Relaxed surfaces of CsReBa2W2O12 (P-1)

Miller indices refer to the conventional cell with roughly a = 5.7 Å, b = 40.0 Å, c = 5.7 Å, alpha = 90.2°, beta = 89.8°, gamma = 90.1°. A slab's termination, or an adsorbate's site, needn't be the most stable one. Unless it was free, the lattice is the bulk crystal's, which may come from another functional.

A (010) slab (8 Ba, 4 Cs, 48 O, 4 Re and 8 W atoms), relaxed in r2SCAN with the first 56 atoms held:
72
Lattice="5.6872 0 0 -0.0457 5.7115 0 0 0 54.6314" pbc="T T F"
Ba 0.052 4.311 12.679
W 2.923 1.462 12.753
O 3.701 0.146 13.7
O 2.166 2.787 13.702
O 0.827 0.166 14.808
O 5.032 2.754 14.806
W 0.085 1.46 15.793
Ba 2.906 4.319 15.822
O 4.489 0.74 16.801
O 1.368 2.183 16.8
O 4.454 3.599 17.963
O 1.357 5.035 17.963
Ba 2.928 1.462 18.949
W 0.062 4.317 18.959
O 0.782 3.017 19.949
O 5.029 5.617 19.949
O 3.624 3.017 21.096
O 2.187 5.618 21.097
Ba 0.085 1.461 22.092
W 2.906 4.317 22.087
O 1.611 3.601 23.085
O 4.201 5.033 23.085
O 1.634 0.745 24.237
O 4.224 2.177 24.237
W 2.929 1.461 25.235
Ba 0.062 4.317 25.23
O 3.647 0.161 26.225
O 2.211 2.761 26.226
O 0.806 0.161 27.373
O 5.052 2.761 27.373
W 0.086 1.461 28.363
Ba 2.906 4.317 28.373
O 4.478 0.743 29.359
O 1.38 2.179 29.359
O 4.467 3.596 30.522
O 1.345 5.039 30.522
Ba 2.929 1.46 31.5
W 0.062 4.318 31.529
O 0.803 3.024 32.516
O 5.008 5.613 32.514
O 3.669 2.991 33.62
O 2.133 5.632 33.622
Ba 0.096 1.467 34.644
W 2.911 4.316 34.569
O 1.684 3.592 35.621
O 4.17 5.042 35.58
O 1.582 1.036 37.002
O 4.334 1.88 37.006
Re 2.92 1.576 37.96
Cs 5.649 4.42 38.153
O 2.534 3.022 38.814
O 3.265 0.359 39.132
O 5.571 2.653 40.767
O 0.05 5.576 41.083
Cs 2.677 4.157 41.716
Re 5.419 1.348 41.889
O 3.339 2.986 8.418
O 2.465 5.609 8.395
Cs 0.086 1.448 9.183
Re 2.899 4.305 9.428
O 1.526 3.823 10.377
O 4.261 4.807 10.382
O 1.674 0.732 11.727
O 4.158 2.188 11.708
O 3.793 1.304 42.486
O 0.842 1.577 43.195
O 4.93 4.262 43.822
O 1.929 4.284 44.803
Re 0.242 4.265 45.234
Cs 2.966 1.421 45.505
O 5.608 2.867 46.188
O 5.589 5.668 46.175

A (010) slab (8 Ba, 4 Cs, 48 O, 4 Re and 8 W atoms), relaxed in r2SCAN:
72
Lattice="5.6872 0 0 -0.0457 5.7115 0 0 0 55.4601" pbc="T T F"
O 4.868 4.189 8.717
O 1.943 4.399 9.178
Cs 3.19 1.7 9.614
Re 0.379 4.688 9.849
O 0.26 0.684 10.146
O 0.173 3.798 11.315
O 2.633 5.471 12.203
O 3.219 2.744 12.518
Cs 0.161 1.368 13.28
Re 2.904 4.216 13.361
O 1.491 3.974 14.331
O 4.253 4.678 14.341
O 1.666 0.75 15.822
O 4.17 2.164 15.788
Ba 0.055 4.31 16.736
W 2.93 1.46 16.837
O 3.699 0.136 17.779
O 2.175 2.796 17.775
O 0.828 0.165 18.874
O 5.036 2.752 18.87
W 0.087 1.459 19.859
Ba 2.907 4.317 19.896
O 4.491 0.74 20.868
O 1.37 2.18 20.867
O 4.456 3.598 22.035
O 1.358 5.034 22.035
Ba 2.93 1.461 23.018
W 0.063 4.316 23.031
O 0.784 3.017 24.02
O 5.029 5.616 24.02
O 3.625 3.017 25.166
O 2.187 5.617 25.165
Ba 0.085 1.461 26.162
W 2.906 4.317 26.156
O 1.612 3.601 27.154
O 4.201 5.033 27.154
O 1.634 0.745 28.306
O 4.223 2.177 28.306
W 2.928 1.462 29.304
Ba 0.062 4.317 29.298
O 3.647 0.162 30.295
O 2.209 2.762 30.295
O 0.806 0.162 31.44
O 5.05 2.762 31.44
W 0.084 1.462 32.429
Ba 2.905 4.317 32.442
O 4.477 0.744 33.425
O 1.378 2.18 33.425
O 4.465 3.598 34.593
O 1.344 5.038 34.592
Ba 2.927 1.461 35.564
W 0.06 4.32 35.601
O 0.799 3.026 36.59
O 5.006 5.614 36.587
O 3.659 2.982 37.685
O 2.136 5.643 37.681
W 2.905 4.318 38.623
Ba 0.092 1.468 38.724
O 4.169 5.029 39.638
O 1.665 3.614 39.673
O 1.582 1.101 41.119
O 4.343 1.804 41.129
Re 2.931 1.562 42.099
Cs -0.013 4.41 42.18
O 2.616 3.034 42.943
O 3.201 0.308 43.257
O 5.662 1.98 44.145
O 5.575 5.095 45.314
Re 5.456 1.091 45.612
Cs 2.644 4.078 45.846
O 3.892 1.379 46.282
O 0.966 1.589 46.743
